Relaxed structures from a DFT study of one H2O molecule in amorphous silicon oxycarbide with 9% C and no H (modelled as Si42C10O64)

They can include metastable forms, forms that only their symmetry keeps from distorting, and reference structures, such as a clean host or a free molecule. Many lattices were held, and may come from another functional. Learned potentials proposed many of the starting structures, and made any amorphous part.

A cell of the film with one added H2O (10 C, 2 H, 65 O and 42 Si atoms), relaxed in r2SCAN+rVV10:
119
Lattice="11.7218 -0.2661 -0.0354 -0.2665 11.6506 -0.3247 -0.0356 -0.3248 11.7668" pbc="T T T"
O 6.448 4.182 -0.121
Si 9.333 10.247 -0.118
O 9.844 6.616 0.342
O 7.301 6.327 0.972
Si 1.521 8.684 0.984
O 10.385 2.259 1.125
Si 9.074 3.215 1.094
O 1.519 10.253 1.363
Si 1.786 0.195 1.515
Si 6.546 1.498 1.505
O 2.951 8.057 1.527
O 9.223 10.082 1.494
Si 8.867 6.293 1.618
O 7.823 2.417 1.746
O 0.268 8.016 1.766
O 6.878 0.026 2.034
O 0.514 0.928 2.177
O 3.068 0.889 2.167
Si 11.26 1.881 2.412
C 9.248 4.609 2.369
H 6.542 5.061 2.359
O 5.332 2.067 2.455
O 0.171 3.596 2.902
C 9.254 7.554 2.914
Si 8.675 9.409 2.88
H 5.997 3.685 2.976
O 7.041 9.64 3.035
Si 11.128 7.463 3.082
Si 3.309 8.043 3.115
O 6.524 4.496 3.155
Si 6.23 11.049 3.164
Si 4.206 1.157 3.256
O 4.613 11.351 3.277
Si 10.851 4.476 3.441
O 10.162 1.391 3.502
O 11.521 5.952 3.58
O 4.768 8.491 3.674
O 2.377 9.154 3.749
O 2.969 6.599 3.761
O 6.844 7.116 3.917
Si 8.296 4.047 4.066
O 9.235 10.293 4.13
O -0.154 8.818 4.229
O 1.129 11.246 4.285
O 7.581 2.599 4.375
O 3.699 2.037 4.528
Si 8.364 6.869 4.459
Si 1.165 9.654 4.621
O 6.999 0.135 4.848
Si 5.708 7.826 4.823
C 10.065 3.766 4.948
Si 10.392 1.998 5.004
O 0.245 1.897 5.321
O 2.812 4.55 5.282
Si 3.117 6.145 5.325
O 5.305 3.904 5.433
Si 7.565 1.477 5.548
C 7.979 5.306 5.484
O 8.986 7.945 5.488
Si 3.806 3.29 5.572
Si 9.392 10.912 5.626
Si 0.734 0.445 5.805
C 4.848 6.631 5.912
O 6.529 8.75 5.93
O 10.973 10.877 5.973
C 9.258 1.056 6.13
Si 6.084 5.196 6.093
O 1.481 9.5 6.188
O 2.053 6.957 6.29
Si 9.516 4.537 6.525
Si 8.027 8.593 6.609
O 6.662 2.05 6.786
O 8.606 10.08 6.805
O 1.698 0.637 7.067
O 3.47 2.832 7.085
Si 2.04 8.365 7.166
O 10.825 5.243 7.325
O 3.612 8.655 7.539
Si 4.593 7.367 7.617
Si 9.657 1.651 7.833
O 8.22 7.484 7.795
C 8.872 3.374 7.948
C 6.25 4.874 7.931
Si 7.021 3.149 7.957
O 1.32 4.088 8.014
O 11.286 1.565 8.052
Si 0.943 1.01 8.449
Si 2.642 3.227 8.433
O 3.772 6.221 8.455
O 5.939 7.544 8.528
O 1.139 8.449 8.501
Si 0.12 5.024 8.576
Si 7.201 6.437 8.558
O 9.026 0.75 9.048
O 0.425 11.301 8.976
Si 4.753 5.123 9.139
O 2.017 1.953 9.213
O 6.438 2.464 9.328
O 3.749 3.886 9.434
O 0.98 6.111 9.402
Si 9.205 4.038 9.686
O 10.834 4.19 9.713
Si 0.613 7.623 9.787
O 10.715 7.389 9.869
C 8.185 5.767 10.022
O 5.394 5.79 10.519
Si 9.44 0.98 10.619
O 11.058 0.913 10.737
Si 9.382 7.05 10.72
Si 0.279 -0.133 10.85
Si 6.884 2.503 10.873
C 8.729 2.7 10.993
O 8.706 8.527 11.019
O 1.332 8.106 11.158
O 10.869 10.05 11.177
Si 6.797 5.4 11.274
O 8.866 -0.337 11.452
O 1.631 0.137 11.689
O 6.199 1.264 11.681

A cell of the film with one added H2O (10 C, 2 H, 65 O and 42 Si atoms), relaxed in r2SCAN+rVV10:
119
Lattice="11.7218 -0.2661 -0.0354 -0.2665 11.6506 -0.3247 -0.0356 -0.3248 11.7668" pbc="T T T"
Si 9.31 10.214 -0.154
O 6.447 4.164 -0.135
O 9.798 6.617 0.391
O 7.276 6.368 0.955
Si 1.491 8.695 0.988
O 10.388 2.292 1.116
Si 9.046 3.21 1.11
O 9.169 10.043 1.446
O 1.505 10.259 1.382
Si 1.78 0.198 1.523
Si 6.514 1.509 1.517
O 2.904 8.027 1.518
Si 8.793 6.305 1.661
O 0.207 8.064 1.749
O 7.812 2.402 1.755
O 6.861 0.016 2.01
O 3.058 0.876 2.183
O 0.514 0.96 2.171
Si 11.285 1.934 2.39
C 9.212 4.61 2.414
O 5.306 2.038 2.455
O 0.2 3.658 2.859
Si 8.653 9.414 2.869
C 9.215 7.568 2.957
Si 11.091 7.514 3.079
Si 3.284 7.991 3.1
O 7.026 9.642 3.063
Si 6.226 11.062 3.152
Si 4.207 1.146 3.264
O 4.611 11.336 3.304
Si 10.898 4.529 3.43
O 10.204 1.484 3.509
O 11.536 6.008 3.555
O 4.736 8.46 3.646
O 2.969 6.544 3.751
O 2.332 9.072 3.752
O 6.788 7.056 3.95
O 9.283 10.369 4.023
Si 8.499 4.051 4.179
O -0.192 8.871 4.227
O 1.235 11.247 4.274
O 7.629 2.689 4.356
Si 8.315 6.941 4.528
O 3.696 2.009 4.551
Si 1.162 9.653 4.625
O 7.04 0.2 4.789
Si 5.667 7.837 4.825
Si 10.487 2.043 5.018
C 10.189 3.824 4.997
O 0.343 1.931 5.293
O 2.808 4.521 5.291
Si 3.113 6.116 5.321
O 5.328 3.92 5.359
Si 7.614 1.524 5.5
C 8.013 5.319 5.503
O 8.774 8.091 5.53
Si 9.457 10.953 5.524
Si 3.834 3.283 5.558
Si 0.822 0.47 5.765
C 4.837 6.613 5.922
O 6.395 8.825 5.919
O 11.037 10.915 5.875
C 9.315 1.102 6.087
Si 6.09 5.187 6.088
O 1.476 9.482 6.193
O 2.043 6.933 6.279
Si 9.566 4.57 6.581
O 8.685 10.177 6.702
O 6.704 2.061 6.751
Si 7.852 8.768 6.752
O 1.74 0.632 7.066
O 3.522 2.851 7.092
Si 2.014 8.333 7.166
O 10.862 5.261 7.394
Si 4.557 7.314 7.624
O 3.58 8.608 7.584
Si 9.678 1.641 7.813
O 8.168 7.439 7.752
Si 7.041 3.137 7.95
C 6.247 4.844 7.928
O 11.303 1.539 8.049
C 8.899 3.367 7.957
O 1.343 4.073 8.052
O 7.023 9.707 8.227
Si 0.965 0.988 8.441
Si 2.673 3.204 8.441
O 3.752 6.152 8.453
Si 7.207 6.39 8.549
O 1.091 8.4 8.488
Si 0.15 5.005 8.638
O 5.895 7.481 8.573
H 7.523 10.469 8.568
H 6.549 9.182 8.897
O 9.02 0.725 9.023
O 0.428 11.284 8.971
O 2.041 1.924 9.208
Si 4.756 5.085 9.154
O 6.461 2.424 9.309
O 3.773 3.838 9.466
O 1.004 6.085 9.478
Si 9.211 4.021 9.706
O 10.844 4.159 9.751
Si 0.602 7.603 9.808
O 10.707 7.339 9.904
C 8.18 5.729 10.027
O 5.383 5.772 10.526
Si 9.43 0.969 10.608
O 11.043 0.887 10.735
Si 9.362 7.011 10.739
Si 0.272 -0.156 10.845
Si 6.876 2.488 10.867
C 8.722 2.679 10.996
O 8.676 8.506 10.96
O 1.319 8.142 11.156
O 10.85 10.028 11.159
Si 6.78 5.387 11.294
O 8.836 -0.379 11.384
O 1.616 0.119 11.692
O 6.194 1.254 11.678

A cell of the film with one added H2O (10 C, 2 H, 65 O and 42 Si atoms), relaxed in r2SCAN+rVV10:
119
Lattice="11.7218 -0.2661 -0.0354 -0.2665 11.6506 -0.3247 -0.0356 -0.3248 11.7668" pbc="T T T"
Si 9.337 10.253 -0.113
O 9.818 6.562 0.356
O 7.289 6.351 0.958
Si 1.436 8.709 0.952
O 10.301 2.239 1.143
Si 9.014 3.226 1.112
H 4.635 6.924 1.063
O 2.834 8.015 1.416
O 1.448 10.268 1.353
Si 1.744 0.202 1.52
Si 6.481 1.549 1.518
O 9.225 10.1 1.502
Si 8.831 6.284 1.638
O 0.148 8.057 1.694
O 7.722 2.519 1.755
O 4.802 6.939 2.018
O 6.897 0.089 2.051
O 0.445 0.92 2.148
O 2.991 0.888 2.224
H 5.757 6.972 2.224
Si 11.221 1.883 2.401
O 5.242 2.06 2.42
C 9.213 4.603 2.424
O 0.159 3.601 2.854
C 9.21 7.56 2.918
Si 8.65 9.425 2.875
Si 3.439 7.92 2.979
O 7.012 9.651 3.008
Si 11.1 7.492 3.056
Si 6.217 11.078 3.154
Si 4.174 1.161 3.261
O 4.604 11.359 3.271
Si 10.889 4.494 3.432
O 10.15 1.429 3.528
O 11.526 5.975 3.531
O 2.362 9.023 3.549
O 2.969 6.573 3.784
O 4.692 8.598 3.878
O 6.771 7.117 3.955
O 9.206 10.295 4.134
Si 8.486 4.005 4.18
O -0.144 8.83 4.198
O 1.205 11.196 4.243
O 7.622 2.639 4.362
Si 8.321 6.877 4.456
Si 1.262 9.585 4.507
O 3.698 2.019 4.562
O 7.008 0.159 4.835
Si 5.666 7.866 4.919
Si 10.462 1.978 5.034
C 10.176 3.773 4.999
O 0.306 1.836 5.286
O 2.814 4.536 5.305
Si 3.117 6.136 5.332
O 5.328 3.932 5.368
Si 7.591 1.491 5.529
C 7.995 5.299 5.482
O 8.956 7.941 5.488
Si 3.832 3.294 5.564
Si 9.418 10.906 5.626
Si 0.795 0.373 5.768
O 11.003 10.849 5.936
C 4.847 6.619 5.97
O 6.536 8.768 5.994
C 9.287 1.059 6.133
Si 6.081 5.189 6.114
O 1.587 9.454 6.081
O 2.052 6.911 6.326
Si 9.567 4.552 6.57
Si 8.041 8.601 6.636
O 6.689 2.078 6.758
O 8.647 10.079 6.821
O 1.73 0.588 7.051
O 3.535 2.863 7.101
Si 2.032 8.347 7.142
O 10.864 5.259 7.36
O 3.586 8.624 7.602
Si 4.574 7.344 7.67
Si 9.689 1.651 7.84
O 8.227 7.483 7.813
O 11.322 1.563 8.031
Si 7.045 3.142 7.959
C 8.9 3.378 7.957
C 6.26 4.86 7.955
O 1.358 4.095 8.066
Si 0.974 0.992 8.423
Si 2.685 3.219 8.447
O 1.057 8.463 8.426
O 3.767 6.194 8.511
Si 0.156 5.034 8.616
Si 7.206 6.434 8.569
O 5.937 7.527 8.56
O 0.42 11.306 8.973
O 9.058 0.761 9.058
O 2.057 1.924 9.186
Si 4.762 5.11 9.183
O 6.466 2.41 9.302
O 0.992 6.148 9.422
O 3.781 3.857 9.479
Si 9.22 4.04 9.703
O 10.851 4.195 9.736
Si 0.573 7.664 9.751
O 10.676 7.371 9.855
C 8.185 5.758 10.027
Si 9.451 0.991 10.637
O 5.381 5.818 10.568
Si 9.371 7.035 10.744
Si 0.283 -0.119 10.848
O 11.07 0.935 10.753
Si 6.881 2.482 10.856
C 8.724 2.707 10.999
O 1.261 8.201 11.108
O 8.709 8.515 11.058
O 10.863 10.061 11.162
Si 6.805 5.386 11.271
O 8.868 -0.334 11.449
O 6.395 3.849 11.585
O 1.631 0.157 11.69
O 6.193 1.258 11.674

A cell of the film with one added H2O (10 C, 2 H, 65 O and 42 Si atoms), relaxed in r2SCAN+rVV10:
119
Lattice="11.7218 -0.2661 -0.0354 -0.2665 11.6506 -0.3247 -0.0356 -0.3248 11.7668" pbc="T T T"
H 4.534 10.039 -0.089
Si 9.338 10.313 -0.139
O 4.096 10.874 0.126
O 9.795 6.616 0.331
O 7.262 6.384 0.913
Si 1.489 8.726 0.939
Si 8.896 3.308 1.109
O 10.052 2.168 1.196
O 1.322 10.255 1.41
Si 1.678 0.189 1.543
Si 6.39 1.646 1.468
O 2.94 8.156 1.482
O 9.259 10.157 1.479
Si 8.785 6.343 1.601
O 7.492 2.784 1.702
O 0.266 7.947 1.667
O 0.319 0.913 2.042
O 6.973 0.274 2.079
O 5.084 2.071 2.305
O 2.827 0.879 2.384
Si 11.101 1.86 2.368
C 9.185 4.664 2.406
O 0.059 3.588 2.761
C 9.242 7.612 2.871
Si 8.683 9.488 2.853
Si 11.123 7.483 2.992
O 7.048 9.75 2.962
Si 3.315 8.12 3.064
Si 6.259 11.176 3.124
O 4.638 11.405 3.244
Si 4.125 1.167 3.255
Si 10.853 4.511 3.386
O 11.522 5.977 3.519
O 10.132 1.408 3.578
O 4.8 8.516 3.577
O 2.938 6.686 3.715
O 2.44 9.254 3.744
O 6.845 7.113 3.875
O -0.127 8.853 4.108
O 9.235 10.351 4.123
Si 8.463 4.063 4.155
O 7.612 2.685 4.321
O 1.09 11.291 4.262
Si 8.373 6.919 4.416
O 3.73 2.051 4.57
Si 1.165 9.697 4.558
O 7.019 0.209 4.843
Si 5.712 7.869 4.752
Si 10.437 2.043 5.047
C 10.154 3.826 4.969
O 2.823 4.603 5.21
O 0.285 1.947 5.333
O 5.329 4.006 5.317
Si 3.109 6.202 5.267
O 8.985 7.999 5.447
Si 7.578 1.561 5.514
Si 3.839 3.361 5.522
C 8.001 5.356 5.463
Si 9.381 10.983 5.617
Si 0.741 0.478 5.809
O 6.534 8.805 5.847
C 4.842 6.699 5.859
O 10.958 10.944 5.983
C 9.261 1.133 6.149
Si 6.082 5.263 6.061
O 1.418 9.523 6.135
O 2.043 6.993 6.249
Si 9.548 4.611 6.545
Si 8.017 8.653 6.557
O 6.657 2.167 6.714
O 8.582 10.141 6.779
O 1.714 0.672 7.065
O 3.519 2.969 7.064
Si 2.006 8.405 7.114
O 10.84 5.328 7.337
O 3.577 8.724 7.481
Si 4.575 7.446 7.554
O 8.21 7.548 7.745
Si 9.671 1.723 7.852
Si 7.02 3.221 7.921
C 8.876 3.447 7.938
C 6.238 4.945 7.903
O 11.308 1.654 8.048
O 1.325 4.162 8.006
Si 0.964 1.094 8.438
Si 2.668 3.323 8.408
O 3.759 6.302 8.398
O 1.103 8.486 8.449
Si 7.187 6.517 8.521
O 5.927 7.635 8.455
Si 0.126 5.087 8.59
O 9.072 0.834 9.082
Si 4.741 5.228 9.117
O 2.06 2.031 9.177
O 6.448 2.453 9.243
O 0.69 -0.243 9.311
O 3.751 3.987 9.432
O 0.984 6.17 9.42
Si 9.184 4.123 9.682
O 10.82 4.255 9.71
Si 0.601 7.689 9.764
O 10.706 7.436 9.881
C 8.164 5.846 9.984
O 5.371 5.965 10.467
Si 9.449 1.074 10.668
Si 9.364 7.098 10.721
O 11.075 1.019 10.81
Si 6.843 2.559 10.801
Si 0.283 -0.046 10.862
C 8.686 2.794 10.986
O 8.702 8.579 11.031
O 1.348 8.208 11.103
O 10.859 10.112 11.121
H 4.097 11.073 11.078
Si 6.751 5.483 11.222
O 8.859 -0.279 11.432
O 6.3 3.94 11.446
O 6.164 1.314 11.61
O 1.646 0.155 11.709

A cell of the film with one added H2O (10 C, 2 H, 65 O and 42 Si atoms), relaxed in r2SCAN+rVV10:
119
Lattice="11.7218 -0.2661 -0.0354 -0.2665 11.6506 -0.3247 -0.0356 -0.3248 11.7668" pbc="T T T"
H 4.7 10.268 -0.151
Si 9.347 10.307 -0.136
O 4.103 10.978 0.121
O 9.793 6.602 0.333
O 7.259 6.368 0.913
Si 1.495 8.721 0.937
Si 8.864 3.306 1.116
O 9.974 2.119 1.225
O 1.338 10.249 1.413
Si 6.362 1.663 1.457
O 2.936 8.139 1.487
O 9.268 10.156 1.482
Si 1.666 0.184 1.552
Si 8.78 6.333 1.602
O 7.434 2.832 1.691
O 0.258 7.955 1.654
O 0.284 0.889 2.014
O 6.972 0.306 2.079
O 5.044 2.071 2.281
O 2.787 0.886 2.419
Si 11.066 1.83 2.363
C 9.179 4.656 2.407
O 0.03 3.56 2.732
C 9.241 7.606 2.869
Si 8.681 9.487 2.852
O 7.047 9.763 2.944
Si 11.123 7.473 2.982
Si 3.317 8.112 3.067
Si 6.26 11.189 3.116
O 4.637 11.41 3.231
Si 4.11 1.168 3.255
Si 10.85 4.497 3.37
O 11.527 5.96 3.488
O 10.141 1.374 3.602
O 4.803 8.512 3.577
O 2.944 6.677 3.718
O 2.443 9.246 3.749
O 6.848 7.111 3.876
O -0.124 8.833 4.107
O 9.228 10.341 4.13
Si 8.466 4.058 4.156
O 7.622 2.676 4.311
O 1.081 11.28 4.263
Si 8.377 6.915 4.416
O 3.737 2.049 4.577
Si 1.164 9.686 4.557
O 7.018 0.209 4.842
Si 5.714 7.867 4.752
C 10.161 3.819 4.963
Si 10.446 2.036 5.056
O 2.825 4.599 5.218
O 0.294 1.943 5.347
O 5.332 4.008 5.32
Si 3.114 6.197 5.271
O 8.989 7.993 5.449
Si 7.585 1.559 5.511
Si 3.845 3.359 5.528
C 8.007 5.35 5.464
Si 9.381 10.979 5.622
Si 0.743 0.468 5.814
O 6.538 8.804 5.844
C 4.846 6.697 5.861
O 10.957 10.939 5.988
Si 6.087 5.263 6.064
O 1.415 9.517 6.135
C 9.264 1.13 6.157
O 2.046 6.99 6.25
Si 9.557 4.606 6.543
Si 8.02 8.649 6.557
O 6.662 2.175 6.703
O 8.583 10.136 6.784
O 1.717 0.658 7.071
O 3.529 2.966 7.071
Si 2.007 8.401 7.115
O 10.85 5.321 7.335
O 3.579 8.722 7.481
Si 4.579 7.446 7.554
O 8.215 7.544 7.744
Si 9.677 1.721 7.86
Si 7.027 3.219 7.916
C 8.883 3.445 7.939
C 6.243 4.944 7.907
O 1.332 4.157 8.014
O 11.316 1.655 8.054
Si 0.971 1.093 8.442
Si 2.677 3.32 8.415
O 3.763 6.299 8.396
O 1.104 8.483 8.449
Si 7.191 6.517 8.521
O 5.931 7.636 8.452
Si 0.132 5.083 8.593
O 9.089 0.833 9.095
Si 4.746 5.23 9.12
O 2.072 2.025 9.18
O 6.46 2.433 9.228
O 0.689 -0.237 9.322
O 3.757 3.988 9.439
O 0.99 6.167 9.421
Si 9.187 4.123 9.684
O 10.823 4.254 9.712
Si 0.607 7.686 9.765
O 10.713 7.43 9.888
C 8.168 5.846 9.984
O 5.373 5.981 10.465
Si 9.454 1.072 10.684
Si 9.369 7.091 10.725
O 11.081 1.024 10.841
Si 6.844 2.555 10.787
Si 0.287 -0.044 10.874
C 8.686 2.795 10.99
O 8.71 8.572 11.04
O 1.358 8.208 11.101
O 10.867 10.108 11.125
H 3.932 11.19 11.093
Si 6.75 5.484 11.214
O 8.863 -0.292 11.429
O 6.288 3.941 11.406
O 6.163 1.314 11.597
O 1.658 0.149 11.716
